Relaxed structures: Mg2Al2Te4Se

A uniaxial stress strained Mg2Al2Te4Se along [1-100]. Positive strain is tensile. Indices refer to the conventional cell of the ordered crystal (P-3m1). The atoms and the rest of the lattice relaxed, so that the only stress is the imposed one.

Mg2Al2Te4Se (P-3m1), relaxed in HSE06+D3 (VASP):
{"group": "P-3m1", "cell": {"a": 4.13, "c": 17.285}, "sites": [["Al", "2d", "1/3", "2/3", 0.6776], ["Mg", "2d", "1/3", "2/3", 0.0884], ["Se", "1a", 0, 0, 0], ["Te", "2d", "1/3", "2/3", 0.3923], ["Te", "2d", "1/3", "2/3", 0.8225]]}

Mg2Al2Te4Se (P-3m1), relaxed in rVV10 (our DFT code):
{"group": "P-3m1", "cell": {"a": 4.204, "c": 17.285}, "sites": [["Al", "2d", "1/3", "2/3", 0.6722], ["Mg", "2d", "1/3", "2/3", 0.0905], ["Se", "1a", 0, 0, 0], ["Te", "2d", "1/3", "2/3", 0.3992], ["Te", "2d", "1/3", "2/3", 0.8197]]}

Mg2Al2Te4Se (P-3m1), relaxed in r2SCAN+D3(BJ) (our DFT code):
{"group": "P-3m1", "cell": {"a": 4.133, "c": 17.208}, "sites": [["Al", "2d", "1/3", "2/3", 0.6749], ["Mg", "2d", "1/3", "2/3", 0.089], ["Se", "1a", 0, 0, 0], ["Te", "2d", "1/3", "2/3", 0.3954], ["Te", "2d", "1/3", "2/3", 0.8205]]}

Mg2Al2Te4Se (P-3m1), relaxed in vdW-DF2 (VASP):
{"group": "P-3m1", "cell": {"a": 4.289, "c": 17.725}, "sites": [["Al", "2d", "1/3", "2/3", 0.676], ["Mg", "2d", "1/3", "2/3", 0.0906], ["Se", "1a", 0, 0, 0], ["Te", "2d", "1/3", "2/3", 0.3937], ["Te", "2d", "1/3", "2/3", 0.8219]]}

Mg2Al2Te4Se (P-3m1), relaxed in r2SCAN+rVV10 (our DFT code):
{"group": "P-3m1", "cell": {"a": 4.141, "c": 17.226}, "sites": [["Al", "2d", "1/3", "2/3", 0.6745], ["Mg", "2d", "1/3", "2/3", 0.0893], ["Se", "1a", 0, 0, 0], ["Te", "2d", "1/3", "2/3", 0.3959], ["Te", "2d", "1/3", "2/3", 0.8202]]}

Mg2Al2Te4Se (P-3m1), relaxed in vdW-DF (SIESTA):
{"group": "P-3m1", "cell": {"a": 4.26, "c": 17.756}, "sites": [["Al", "2d", "1/3", "2/3", 0.6773], ["Mg", "2d", "1/3", "2/3", 0.0902], ["Se", "1a", 0, 0, 0], ["Te", "2d", "1/3", "2/3", 0.3925], ["Te", "2d", "1/3", "2/3", 0.8221]]}

Mg2Al2Te4Se (P-3m1), -1% uniaxial strain along [1-100], relaxed in HSE06+D3 (VASP):
{"group": "C2/m", "cell": {"a": 7.081, "b": 4.144, "c": 17.308, "beta": 90.16}, "sites": [["Al", "4i", 0.1645, 0.5, 0.3223], ["Mg", "4i", 0.1666, 0.5, 0.9116], ["Se", "2a", 0, 0, 0], ["Te", "4i", 0.1693, 0.5, 0.1777], ["Te", "4i", 0.1697, 0.5, 0.6075]]}

Mg2Al2Te4Se (P-3m1), -1% uniaxial strain along [1-100], relaxed in rVV10 (our DFT code):
{"group": "C2/m", "cell": {"a": 7.209, "b": 4.22, "c": 17.31, "beta": 90.2}, "sites": [["Al", "4i", 0.165, 0.5, 0.3277], ["Mg", "4i", 0.1666, 0.5, 0.9096], ["Se", "2a", 0, 0, 0], ["Te", "4i", 0.1691, 0.5, 0.6007], ["Te", "4i", 0.1694, 0.5, 0.1805]]}

Mg2Al2Te4Se (P-3m1), -1% uniaxial strain along [1-100], relaxed in r2SCAN+D3(BJ) (our DFT code):
{"group": "C2/m", "cell": {"a": 7.088, "b": 4.148, "c": 17.234, "beta": 90.17}, "sites": [["Al", "4i", 0.1646, 0.5, 0.3249], ["Mg", "4i", 0.1666, 0.5, 0.911], ["Se", "2a", 0, 0, 0], ["Te", "4i", 0.1693, 0.5, 0.1796], ["Te", "4i", 0.1696, 0.5, 0.6045]]}

Mg2Al2Te4Se (P-3m1), -1% uniaxial strain along [1-100], relaxed in vdW-DF2 (VASP):
{"group": "C2/m", "cell": {"a": 7.355, "b": 4.305, "c": 17.751, "beta": 90.24}, "sites": [["Al", "4i", 0.165, 0.5, 0.3238], ["Mg", "4i", 0.1682, 0.5, 0.9095], ["Se", "2a", 0, 0, 0], ["Te", "4i", 0.1677, 0.5, 0.1782], ["Te", "4i", 0.1688, 0.5, 0.6063]]}

Mg2Al2Te4Se (P-3m1), -1% uniaxial strain along [1-100], relaxed in r2SCAN+rVV10 (our DFT code):
{"group": "C2/m", "cell": {"a": 7.101, "b": 4.156, "c": 17.253, "beta": 90.16}, "sites": [["Al", "4i", 0.1642, 0.5, 0.3253], ["Mg", "4i", 0.1668, 0.5, 0.9108], ["Se", "2a", 0, 0, 0], ["Te", "4i", 0.169, 0.5, 0.1799], ["Te", "4i", 0.17, 0.5, 0.6041]]}

Mg2Al2Te4Se (P-3m1), -0.5% uniaxial strain along [1-100], relaxed in HSE06+D3 (VASP):
{"group": "C2/m", "cell": {"a": 7.117, "b": 4.137, "c": 17.297, "beta": 90.09}, "sites": [["Al", "4i", 0.1658, 0.5, 0.3224], ["Mg", "4i", 0.1666, 0.5, 0.9116], ["Se", "2a", 0, 0, 0], ["Te", "4i", 0.1679, 0.5, 0.6076], ["Te", "4i", 0.168, 0.5, 0.1776]]}

Mg2Al2Te4Se (P-3m1), -0.5% uniaxial strain along [1-100], relaxed in rVV10 (our DFT code):
{"group": "C2/m", "cell": {"a": 7.245, "b": 4.212, "c": 17.298, "beta": 90.1}, "sites": [["Al", "4i", 0.1658, 0.5, 0.3278], ["Mg", "4i", 0.1667, 0.5, 0.9095], ["Se", "2a", 0, 0, 0], ["Te", "4i", 0.1679, 0.5, 0.6008], ["Te", "4i", 0.168, 0.5, 0.1804]]}

Mg2Al2Te4Se (P-3m1), -0.5% uniaxial strain along [1-100], relaxed in r2SCAN+D3(BJ) (our DFT code):
{"group": "C2/m", "cell": {"a": 7.124, "b": 4.141, "c": 17.221, "beta": 90.09}, "sites": [["Al", "4i", 0.1656, 0.5, 0.325], ["Mg", "4i", 0.1667, 0.5, 0.911], ["Se", "2a", 0, 0, 0], ["Te", "4i", 0.1679, 0.5, 0.1795], ["Te", "4i", 0.1681, 0.5, 0.6045]]}

Mg2Al2Te4Se (P-3m1), -0.5% uniaxial strain along [1-100], relaxed in vdW-DF2 (VASP):
{"group": "C2/m", "cell": {"a": 7.392, "b": 4.297, "c": 17.739, "beta": 90.13}, "sites": [["Al", "4i", 0.1659, 0.5, 0.3239], ["Mg", "4i", 0.1674, 0.5, 0.9095], ["Se", "2a", 0, 0, 0], ["Te", "4i", 0.1672, 0.5, 0.1782], ["Te", "4i", 0.1676, 0.5, 0.6063]]}

Mg2Al2Te4Se (P-3m1), -0.5% uniaxial strain along [1-100], relaxed in r2SCAN+rVV10 (our DFT code):
{"group": "C2/m", "cell": {"a": 7.137, "b": 4.149, "c": 17.241, "beta": 90.08}, "sites": [["Al", "4i", 0.1655, 0.5, 0.3254], ["Mg", "4i", 0.1668, 0.5, 0.9108], ["Se", "2a", 0, 0, 0], ["Te", "4i", 0.1677, 0.5, 0.1798], ["Te", "4i", 0.1683, 0.5, 0.6041]]}

Mg2Al2Te4Se (P-3m1), +0.5% uniaxial strain along [1-100], relaxed in rVV10 (our DFT code):
{"group": "C2/m", "cell": {"a": 7.318, "b": 4.197, "c": 17.273, "beta": 90.1}, "sites": [["Al", "4i", 0.1675, 0.5, 0.6721], ["Mg", "4i", 0.1665, 0.5, 0.0905], ["Se", "2a", 0, 0, 0], ["Te", "4i", 0.1655, 0.5, 0.3991], ["Te", "4i", 0.1655, 0.5, 0.8198]]}

Mg2Al2Te4Se (P-3m1), +0.5% uniaxial strain along [1-100], relaxed in r2SCAN+D3(BJ) (our DFT code):
{"group": "C2/m", "cell": {"a": 7.195, "b": 4.126, "c": 17.194, "beta": 90.08}, "sites": [["Al", "4i", 0.1677, 0.5, 0.6749], ["Mg", "4i", 0.1665, 0.5, 0.0891], ["Se", "2a", 0, 0, 0], ["Te", "4i", 0.1652, 0.5, 0.3954], ["Te", "4i", 0.1656, 0.5, 0.8206]]}

Mg2Al2Te4Se (P-3m1), +0.5% uniaxial strain along [1-100], relaxed in vdW-DF2 (VASP):
{"group": "C2/m", "cell": {"a": 7.466, "b": 4.28, "c": 17.699, "beta": 90.1}, "sites": [["Al", "4i", 0.1681, 0.5, 0.6757], ["Mg", "4i", 0.1654, 0.5, 0.0907], ["Se", "2a", 0, 0, 0], ["Te", "4i", 0.165, 0.5, 0.3939], ["Te", "4i", 0.1667, 0.5, 0.8218]]}

Mg2Al2Te4Se (P-3m1), +0.5% uniaxial strain along [1-100], relaxed in r2SCAN+rVV10 (our DFT code):
{"group": "C2/m", "cell": {"a": 7.209, "b": 4.134, "c": 17.204, "beta": 90.08}, "sites": [["Al", "4i", 0.1677, 0.5, 0.6744], ["Mg", "4i", 0.1665, 0.5, 0.0893], ["Se", "2a", 0, 0, 0], ["Te", "4i", 0.1652, 0.5, 0.3959], ["Te", "4i", 0.1656, 0.5, 0.8203]]}

Mg2Al2Te4Se (P-3m1), +1% uniaxial strain along [1-100], relaxed in rVV10 (our DFT code):
{"group": "C2/m", "cell": {"a": 7.355, "b": 4.189, "c": 17.26, "beta": 90.2}, "sites": [["Al", "4i", 0.1683, 0.5, 0.6721], ["Mg", "4i", 0.1663, 0.5, 0.0906], ["Se", "2a", 0, 0, 0], ["Te", "4i", 0.1644, 0.5, 0.399], ["Te", "4i", 0.1645, 0.5, 0.8199]]}

Mg2Al2Te4Se (P-3m1), +1% uniaxial strain along [1-100], relaxed in r2SCAN+D3(BJ) (our DFT code):
{"group": "C2/m", "cell": {"a": 7.231, "b": 4.12, "c": 17.18, "beta": 90.16}, "sites": [["Al", "4i", 0.1688, 0.5, 0.6748], ["Mg", "4i", 0.1662, 0.5, 0.0891], ["Se", "2a", 0, 0, 0], ["Te", "4i", 0.1638, 0.5, 0.3953], ["Te", "4i", 0.1647, 0.5, 0.8207]]}

Mg2Al2Te4Se (P-3m1), +1% uniaxial strain along [1-100], relaxed in vdW-DF2 (VASP):
{"group": "C2/m", "cell": {"a": 7.503, "b": 4.273, "c": 17.7, "beta": 90.22}, "sites": [["Al", "4i", 0.1691, 0.5, 0.6759], ["Mg", "4i", 0.1642, 0.5, 0.0907], ["Se", "2a", 0, 0, 0], ["Te", "4i", 0.1639, 0.5, 0.3936], ["Te", "4i", 0.1667, 0.5, 0.822]]}

Mg2Al2Te4Se (P-3m1), +1% uniaxial strain along [1-100], relaxed in r2SCAN+rVV10 (our DFT code):
{"group": "C2/m", "cell": {"a": 7.245, "b": 4.128, "c": 17.196, "beta": 90.16}, "sites": [["Al", "4i", 0.1688, 0.5, 0.6744], ["Mg", "4i", 0.1662, 0.5, 0.0893], ["Se", "2a", 0, 0, 0], ["Te", "4i", 0.1638, 0.5, 0.3958], ["Te", "4i", 0.1648, 0.5, 0.8204]]}

Mg2Al2Te4Se (P-3m1), +1% uniaxial strain along [1-100], relaxed in vdW-DF (SIESTA):
{"group": "C2/m", "cell": {"a": 7.452, "b": 4.243, "c": 17.725, "beta": 90.19}, "sites": [["Al", "4i", 0.1688, 0.5, 0.6771], ["Mg", "4i", 0.1659, 0.5, 0.0903], ["Se", "2a", 0, 0, 0], ["Te", "4i", 0.1641, 0.5, 0.3925], ["Te", "4i", 0.1654, 0.5, 0.8223]]}

Mg2Al2Te4Se (P-3m1), +1% uniaxial strain along [1-100], other dimensions held, relaxed in HSE06+D3 (VASP):
{"group": "C2/m", "cell": {"a": 7.224, "b": 4.13, "c": 17.282, "beta": 90.0}, "sites": [["Al", "4i", 0.1689, 0.5, 0.322], ["Mg", "4i", 0.1662, 0.5, 0.9116], ["Se", "2a", 0, 0, 0], ["Te", "4i", 0.1635, 0.5, 0.6086], ["Te", "4i", 0.1658, 0.5, 0.177]]}

Mg2Al2Te4Se (P-3m1), +1% uniaxial strain along [1-100], other dimensions held, relaxed in rVV10 (our DFT code):
{"group": "C2/m", "cell": {"a": 7.355, "b": 4.204, "c": 17.286, "beta": 90.0}, "sites": [["Al", "4i", 0.1688, 0.5, 0.3276], ["Mg", "4i", 0.166, 0.5, 0.9095], ["Se", "2a", 0, 0, 0], ["Te", "4i", 0.1637, 0.5, 0.6015], ["Te", "4i", 0.1659, 0.5, 0.1799]]}

Mg2Al2Te4Se (P-3m1), +1% uniaxial strain along [1-100], other dimensions held, relaxed in r2SCAN+D3(BJ) (our DFT code):
{"group": "C2/m", "cell": {"a": 7.231, "b": 4.134, "c": 17.204, "beta": 90.0}, "sites": [["Al", "4i", 0.1689, 0.5, 0.3248], ["Mg", "4i", 0.166, 0.5, 0.911], ["Se", "2a", 0, 0, 0], ["Te", "4i", 0.1635, 0.5, 0.6053], ["Te", "4i", 0.1659, 0.5, 0.179]]}

Mg2Al2Te4Se (P-3m1), +1% uniaxial strain along [1-100], other dimensions held, relaxed in vdW-DF2 (VASP):
{"group": "C2/m", "cell": {"a": 7.503, "b": 4.289, "c": 17.725, "beta": 90.0}, "sites": [["Al", "4i", 0.1699, 0.5, 0.3237], ["Mg", "4i", 0.1643, 0.5, 0.9094], ["Se", "2a", 0, 0, 0], ["Te", "4i", 0.1628, 0.5, 0.607], ["Te", "4i", 0.1677, 0.5, 0.1777]]}

Mg2Al2Te4Se (P-3m1), +1% uniaxial strain along [1-100], other dimensions held, relaxed in r2SCAN+rVV10 (our DFT code):
{"group": "C2/m", "cell": {"a": 7.245, "b": 4.141, "c": 17.225, "beta": 90.0}, "sites": [["Al", "4i", 0.169, 0.5, 0.3251], ["Mg", "4i", 0.166, 0.5, 0.9108], ["Se", "2a", 0, 0, 0], ["Te", "4i", 0.1635, 0.5, 0.6049], ["Te", "4i", 0.166, 0.5, 0.1793]]}
